Relaxed surfaces of Hf3NiGe3 (C2/m)

Miller indices refer to the conventional cell with roughly a = 9.9 Å, b = 3.9 Å, c = 13.2 Å, beta = 109.8°. A slab's termination, or an adsorbate's site, needn't be the most stable one. Unless it was free, the lattice is the bulk crystal's, which may come from another functional.

A (001) slab with S added as an adsorbate (Ge18Hf18Ni6S), relaxed in r2SCAN with the first 21 atoms held:
43
Lattice="5.8042 4.9375 0 -5.8042 4.9375 0 0 0 25.491" pbc="T T F"
Ge -3.869 5.564 6.098
Ge 0 5.564 6.098
Ge 3.869 5.564 6.098
Hf -1.935 3.496 6.531
Hf 1.935 3.496 6.531
Hf 0 8.433 6.531
Hf 0 1.404 8.102
Hf -1.935 6.341 8.102
Hf 1.935 6.341 8.102
Ge -3.869 4.203 8.263
Ge 0 4.203 8.263
Ge 3.869 4.203 8.263
Hf -1.935 3.454 9.988
Hf 1.935 3.454 9.988
Hf 0 8.391 9.988
Ni -3.869 5.495 10.248
Ni 0 5.495 10.248
Ni 3.869 5.495 10.248
Ge 0 1.561 10.923
Ge -1.935 6.498 10.923
Ge 1.935 6.498 10.923
Ge -3.87 3.885 12.066
Ge 0 3.892 12.056
Ge 3.87 3.885 12.066
Ni -1.932 4.881 12.76
Ni 1.931 4.881 12.759
Ni 0 9.806 12.775
Hf -1.936 1.986 12.989
Hf 1.936 1.986 12.989
Hf 0 6.92 13.014
Ge 0 1.261 14.716
Ge 1.965 6.19 14.75
Ge -1.965 6.19 14.75
Hf -3.836 4.047 14.88
Hf 3.836 4.047 14.88
Hf 0 4.06 14.855
Hf 0 6.758 16.503
Hf -1.865 1.925 16.553
Hf 1.865 1.925 16.553
Ge 0.001 9.442 16.804
Ge -1.961 4.804 16.906
Ge 1.961 4.804 16.905
S 0 1.445 18.228
